Relaxed surfaces of CuMnP (R-3m)

Miller indices refer to the conventional cell with roughly a = 3.9 Å, c = 19.6 Å. A slab's termination, or an adsorbate's site, needn't be the most stable one. Unless it was free, the lattice is the bulk crystal's, which may come from another functional.

A (0001) slab (16 Cu, 16 Mn and 16 P atoms), relaxed in r2SCAN:
48
Lattice="6.8563 0 0 0 7.9349 0 0 0 25.6277" pbc="T T F"
Cu 3.15 1.987 7.585
Cu 6.579 3.964 7.585
Cu 3.15 5.954 7.585
Cu 6.579 7.932 7.585
P 4.294 0.011 7.906
P 0.866 1.973 7.906
P 4.294 3.978 7.906
P 0.866 5.94 7.906
Mn 5.428 1.993 8.753
Mn 2 3.958 8.753
Mn 5.428 5.96 8.753
Mn 2 7.926 8.753
Mn 0.836 2.014 10.42
Mn 4.265 3.937 10.42
Mn 0.836 5.982 10.42
Mn 4.265 7.904 10.42
P 1.973 0.018 11.213
P 5.401 1.965 11.213
P 1.973 3.986 11.213
P 5.401 5.933 11.213
Cu 6.542 0.005 12.042
Cu 3.114 1.978 12.042
Cu 6.542 3.973 12.042
Cu 3.114 5.946 12.042
Cu 1.935 0.005 13.586
Cu 5.363 1.978 13.586
Cu 1.935 3.973 13.586
Cu 5.363 5.946 13.586
P 6.504 0.018 14.415
P 3.076 1.965 14.415
P 6.504 3.986 14.415
P 3.076 5.933 14.415
Mn 0.784 2.014 15.208
Mn 4.212 3.937 15.208
Mn 0.784 5.982 15.208
Mn 4.212 7.904 15.208
Mn 3.049 1.993 16.875
Mn 6.477 3.958 16.875
Mn 3.049 5.96 16.875
Mn 6.477 7.926 16.875
P 4.183 0.011 17.722
P 0.755 1.973 17.722
P 4.183 3.978 17.722
P 0.755 5.94 17.722
Cu 5.327 1.987 18.043
Cu 1.898 3.964 18.043
Cu 5.327 5.954 18.043
Cu 1.898 7.932 18.043
